Relaxed structures: amorphous Fe57Co33B10

A learned potential made each cell by melting and quenching, and DFT then relaxed it at 0 K.

A cell of the glass, with its volume free (B10Co32Fe56), relaxed in r2SCAN:
98
Lattice="10.265 0 0 0 10.265 0 0 0 10.265" pbc="T T T"
Co 5.947 3.957 0.079
Fe 8.65 3.816 0.196
B 8.812 5.916 0.339
Co 5.151 1.822 0.417
Fe 4.71 5.825 0.573
Fe 2.829 1.594 0.767
Fe 4.468 9.858 0.805
Fe 6.216 7.909 1.019
Co 10.073 9.332 1.017
Fe 8.754 1.301 1.149
Co 1.045 7.356 1.082
Co 3.529 7.701 1.092
B 8.048 9.315 1.101
Fe 0.919 3.239 1.353
Fe 2.147 9.553 1.517
Fe 2.485 5.446 1.717
Fe 6.832 2.688 1.807
Fe 10.018 5.303 1.825
Fe 7.214 5.407 1.954
Fe 6.496 0.038 2.116
Fe 8.825 7.415 2.059
Co 0.603 1.076 2.337
Fe 4.978 4.204 2.463
Co 4.729 1.427 2.723
Fe 9.045 3.3 2.797
Co 4.974 6.65 2.764
Fe 2.894 3.074 2.943
Fe 8.77 9.88 3.015
B 0.4 6.792 3.105
Fe 4.412 8.993 3.052
Co 2.551 7.371 3.26
Co 6.804 8.184 3.311
Fe 0.717 8.877 3.253
Fe 2.688 0.512 3.435
B 9.353 1.421 3.699
Co 1.236 4.918 3.691
Co 7.276 1.573 3.823
Fe 9.006 5.439 4.03
Co 6.853 3.884 4.124
Co 0.886 2.567 4.173
Fe 3.723 5.472 4.345
Fe 9.157 7.968 4.377
Fe 4.83 2.682 4.685
Fe 6.48 6.155 4.665
Fe 5.624 10.262 4.868
Fe 0.425 0.424 5.065
Fe 1.105 6.905 5.124
Co 4.678 7.793 5.096
Fe 2.401 9.006 5.2
Fe 9.067 2.718 5.301
Co 8.349 0.171 5.367
Co 2.605 3.687 5.366
Fe 2.755 1.241 5.644
Co 7.237 8.431 5.587
Fe 0.2 4.643 5.946
B 2.276 5.466 6.044
Fe 7.859 4.717 6.158
Fe 5.085 4.554 6.292
Co 8.939 6.706 6.271
Fe 6.924 2.425 6.41
Fe 10.182 8.702 6.515
Co 4.919 1.272 6.758
Fe 0.964 2.509 6.832
B 3.596 2.835 6.774
Co 3.472 6.885 6.893
Co 6.497 6.556 7.23
Fe 3.502 9.533 7.179
Co 9.323 1.111 7.315
Fe 5.682 8.797 7.261
Co 7.042 0.329 7.434
Fe 1.293 0.072 7.49
Co 1.012 6.375 7.451
B 1.933 8.2 7.495
Co 8.198 8.466 7.759
Fe 9.062 3.36 7.878
Fe 2.624 4.415 7.863
B 0.497 4.46 7.982
Co 6.875 4.209 8.187
Co 2.82 1.664 8.354
Fe 4.836 3.015 8.443
Fe 9 5.778 8.403
Co 4.715 5.433 8.546
Fe 4.737 0.401 8.884
B 6.724 7.871 8.991
Co 0.425 8.211 8.958
Fe 7.235 1.977 9.201
Fe 4.688 7.871 9.194
Co 0.927 2.965 9.293
Fe 9.024 10.15 9.267
B 9.39 1.979 9.432
Fe 2.556 6.664 9.367
Fe 2.539 9.297 9.471
Fe 6.898 5.982 9.744
Fe 6.716 9.793 9.81
Fe 0.675 5.288 9.897
Fe 0.817 0.76 9.999
Fe 8.57 7.821 10.002
Co 3.272 3.887 10.24

A cell of the glass, with its volume free (B10Co34Fe58), relaxed in r2SCAN:
102
Lattice="10.4048 0 0 0 10.4048 0 0 0 10.4048" pbc="T T T"
Fe 6.112 2.575 0.086
Co 10.36 4.141 0.117
Fe 7.49 0.314 0.166
Fe 1.255 1.72 0.203
Co 9.089 2.067 0.226
Fe 8.774 8.353 0.193
Fe 0.452 6.476 0.491
Co 2.686 7.781 0.683
Fe 8.646 5.81 0.831
Co 6.449 5.002 0.969
Co 4.301 4.571 1.249
Fe 2.749 0.039 1.321
Fe 1.886 3.747 1.4
Fe 0.75 8.867 1.361
Co 4.618 8.876 1.362
Co 9.566 0.1 1.565
Co 8.341 3.63 1.697
Co 6.733 7.184 1.666
Fe 5.601 0.498 1.763
Fe 3.877 2.258 1.828
Co 7.38 9.286 2.118
B 1.874 1.745 2.287
Co 10.284 2.374 2.405
Co 6.072 3.142 2.422
Fe 7.841 1.48 2.478
Fe 10.348 4.917 2.535
Fe 1.742 6.614 2.53
Fe 4.475 6.834 2.512
Fe 9.334 7.435 2.462
Fe 2.806 8.79 3.046
Fe 7.901 5.385 3.123
Fe 3.147 4.766 3.238
Co 0.977 0.282 3.359
B 5.489 1.356 3.596
Co 9.265 9.468 3.646
Co 3.338 0.839 3.689
Co 5.038 9.296 3.753
Co 1.863 2.923 3.982
Fe 5.554 5.168 3.965
Fe 7.193 7.552 4.124
Co 0.806 8.138 4.123
Co 4.462 2.953 4.238
Fe 7.098 10.384 4.246
Fe 9.527 3.701 4.513
Fe 6.972 2.745 4.607
B 5.169 7.475 4.615
Fe 1.127 5.36 4.684
Fe 9.221 1.19 4.792
Fe 9.466 6.564 4.845
Fe 3.154 6.93 4.764
B 0.399 9.864 5.194
Co 7.521 5.065 5.342
Co 2.554 9.71 5.29
Fe 4.982 0.628 5.562
Co 3.521 4.652 5.576
Fe 1.157 1.349 5.715
Fe 6.466 8.82 6.019
Fe 9 9.037 5.962
Fe 3.297 2.249 6.125
Fe 5.439 6.186 6.189
B 10.011 2.619 6.285
Fe 1.274 7.547 6.35
Co 5.53 3.603 6.431
Co 1.303 3.67 6.395
Fe 4.205 8.518 6.393
Fe 7.186 0.778 6.496
B 2.077 5.629 6.543
Co 9.554 4.799 6.729
Fe 8.067 2.99 6.791
Fe 7.953 7.084 6.888
B 9.999 6.778 7.019
Fe 9.511 0.757 7.208
Co 0.952 9.851 7.256
Fe 3.326 0.155 7.502
B 2.531 8.618 7.597
Fe 7.056 5.116 7.651
Co 3.417 6.584 7.729
Fe 3.188 4.083 7.861
Co 5.591 10.085 7.986
Fe 4.926 2.025 8.073
Co 5.778 7.551 8.055
Co 1.985 1.855 8.278
B 6.551 3.224 8.31
Co 1.079 5.292 8.31
Fe 7.791 9.349 8.303
Fe 10.201 2.943 8.438
Fe 9.89 8.369 8.371
Co 7.756 1.583 8.705
Fe 9.326 6.03 8.891
Fe 1.549 7.523 9.02
Fe 5.216 4.698 9.157
Fe 3.934 8.67 9.159
Fe 9.879 0.168 9.524
B 1.652 3.623 9.462
Fe 8.024 4.012 9.546
Fe 1.821 9.898 9.496
Fe 7.118 6.601 9.596
Fe 4.268 0.645 9.995
Co 3.529 2.956 9.967
Fe 2.743 5.423 10.096
Fe 6.206 8.839 10.161
Co 4.774 6.746 10.37

A cell of the glass, with its volume free (B10Co32Fe56), relaxed in r2SCAN:
98
Lattice="10.2805 0 0 0 10.2805 0 0 0 10.2805" pbc="T T T"
Co 9.051 0.462 0.013
Fe 7.355 7.171 0.062
Co 1.335 7.867 0.132
Co 2.561 9.981 0.264
Fe 7.481 4.662 0.368
Fe 5.124 6.112 0.405
Fe 4.188 8.305 0.547
Fe 5.414 3.419 0.587
Fe 9.936 5.928 0.602
Fe 6.666 9.676 0.697
Co 2.522 6.133 0.978
Co 9.108 8.38 1.01
B 0.095 3.902 1.084
Co 4.852 1.022 1.161
Fe 7.501 1.954 1.307
Co 2.066 3.631 1.273
B 2.506 8.147 1.845
Fe 2.403 1.359 1.87
Fe 0.622 9.865 1.855
Fe 10.217 2.027 1.989
B 3.919 2.705 1.977
Fe 3.986 4.786 2.154
B 6.837 3.616 2.265
Fe 8.808 4.088 2.335
Co 6.354 5.572 2.335
Co 0.592 7.417 2.37
Fe 8.474 10.264 2.418
Co 4.406 7.132 2.599
Co 8.626 6.394 2.749
Fe 3.925 9.585 2.69
Fe 6.64 8.244 2.796
Fe 0.626 4.972 2.883
Fe 6.206 0.661 2.994
B 8.87 8.321 3.056
Co 5.277 3.333 3.494
Fe 2.446 3.407 3.595
Fe 2.47 6.233 3.645
B 9.765 0.903 3.698
Fe 8.031 2.18 3.678
Co 3.928 1.418 3.757
Fe 2.055 8.595 3.842
Fe 1.59 0.782 4.031
Co 7.273 4.432 4.237
Co 10.007 9.287 4.299
Fe 0.076 2.952 4.368
Co 6.241 6.516 4.533
Co 4.231 5.297 4.731
Co 0.422 6.973 4.679
Fe 4.28 7.889 4.777
B 3.306 9.893 4.8
Co 7.745 0.073 4.911
Co 9.443 5.02 4.901
Co 5.318 9.951 4.882
Fe 8.362 7.427 5.001
Fe 5.938 1.91 5.305
Fe 3.708 3.179 5.647
Co 1.522 4.74 5.652
Fe 9.757 1.05 5.774
Fe 8.148 2.96 5.968
Fe 1.533 9.641 6.063
Co 3.714 0.97 6.241
Fe 1.543 2.04 6.157
Fe 5.858 4.195 6.225
Fe 2.393 6.977 6.228
Fe 6.565 8.583 6.22
Co 7.826 5.392 6.567
Fe 5.213 6.667 6.733
Fe 9.315 8.957 6.651
Co 10.004 6.568 6.871
Fe 3.974 8.956 6.966
Co 5.971 0.357 7.24
B 6.576 2.277 7.218
Fe 3.605 5.02 7.23
Fe 10.093 3.717 7.254
Fe 8.342 1.342 7.719
Co 7.684 7.295 7.761
Co 2.295 3.2 7.907
Fe 4.706 2.746 8.037
Fe 0.144 0.254 8.063
Fe 1.563 8.531 8.173
Fe 2.649 0.62 8.25
Fe 7.424 3.699 8.291
Fe 1.3 5.965 8.469
Co 5.93 5.465 8.627
Fe 7.666 9.513 8.706
Fe 8.951 5.484 8.773
Fe 3.538 6.915 8.769
Fe 5.612 8.159 8.764
Fe 9.627 7.922 9.045
B 3.459 8.973 8.978
Co 4.844 0.098 9.263
Fe 6.636 1.63 9.437
Co 0.948 4.001 9.55
Fe 3.447 4.56 9.658
Fe 9.117 2.943 9.929
B 0.495 9.64 9.95
Fe 0.968 1.545 10.04
Co 3.371 2.164 9.989

A cell of the glass, with its volume free (B10Co34Fe58), relaxed in r2SCAN:
102
Lattice="10.403 0 0 0 10.403 0 0 0 10.403" pbc="T T T"
Co 9.322 8.369 0.166
Fe 8.182 4.308 0.335
Fe 10.022 0.651 0.367
Co 1.73 5.057 0.414
B 10.018 5.404 0.361
Fe 6.77 7.893 0.392
Co 7.829 9.998 0.734
Co 5.633 5.731 0.794
Fe 1.907 0.781 0.857
Fe 0.11 3.068 0.857
Co 4.67 8.445 0.911
Co 4.27 3.647 1.268
Co 8.311 6.446 1.264
Fe 6.407 1.827 1.379
Co 0.829 7.057 1.368
Fe 4.183 0.495 1.539
Co 2.443 8.846 1.622
Fe 3.533 6.445 1.729
Co 2.365 2.7 2.063
Co 8.7 2.792 2.324
Fe 0.146 9.387 2.265
Fe 9.689 4.96 2.4
Fe 6.158 9.841 2.442
Fe 6.639 4.298 2.51
Co 8.575 0.534 2.625
Fe 1.814 4.919 2.694
Fe 5.969 7.03 2.731
Fe 8.055 8.388 2.668
Co 0.377 1.404 2.782
Co 4.609 2.202 3.114
B 7.896 6.094 3.207
Fe 4.236 4.833 3.327
Co 9.925 7.145 3.261
Fe 4.051 8.714 3.275
Fe 2.443 0.345 3.409
Fe 1.953 7.209 3.643
Fe 6.779 2.062 3.865
Fe 0.484 3.394 3.997
B 9.296 8.902 4.262
Fe 8.501 4.415 4.392
B 5.412 3.575 4.471
B 2.533 5.142 4.604
Fe 7.651 10.251 4.595
Fe 0.154 0.076 4.731
Fe 4.854 0.172 4.653
Fe 9.013 2.022 4.679
Fe 2.846 2.746 4.658
Fe 6.353 5.542 4.742
Fe 6.2 8.412 4.742
Co 0.351 5.599 4.798
Fe 4.234 6.823 4.791
Fe 8.335 7.066 5.039
Fe 2.378 9.032 5.227
Fe 0.216 7.98 5.636
B 6.832 1.273 5.856
Fe 4.138 4.542 5.936
Fe 4.896 2.095 5.973
Fe 6.927 3.395 6.026
Co 2.84 0.745 6.08
Co 2.318 6.548 6.079
Fe 0.858 1.961 6.273
Co 1.572 4.229 6.251
Co 4.375 8.759 6.373
Fe 8.614 9.198 6.413
Co 9.654 3.683 6.465
B 5.977 5.247 6.83
Fe 8.097 5.362 6.835
Fe 6.471 7.268 6.78
Fe 8.737 1.234 6.85
Co 6.427 9.968 6.959
Fe 0.091 6.113 7.136
Fe 0.821 9.938 7.062
B 8.666 7.27 7.165
Fe 2.961 2.834 7.545
Fe 4.269 6.347 7.595
B 2.929 9.708 7.56
Co 2.086 7.941 7.837
Co 4.444 0.586 7.89
Co 6.579 1.701 8.013
Fe 5.235 3.677 7.963
Co 9.969 8.366 8.219
Co 2.225 5.255 8.257
Fe 8.032 3.526 8.38
Co 10.237 1.997 8.591
Fe 7.498 8.37 8.634
Fe 1.921 0.871 8.659
Fe 5.004 8.406 8.718
Co 8.376 0.05 8.812
Fe 10.396 4.337 8.902
Fe 6.374 5.8 8.949
B 10.353 10.34 8.863
Co 8.72 6.268 9.134
Fe 0.64 6.719 9.455
Fe 3.984 4.812 9.686
Co 4.216 1.909 9.842
Co 3.428 9.809 9.839
Fe 5.969 0.042 9.881
Fe 2.077 3.008 9.855
Fe 3.011 7.207 9.91
Co 6.103 3.432 10.115
Fe 1.146 9.112 10.052
Co 8.118 1.954 10.169
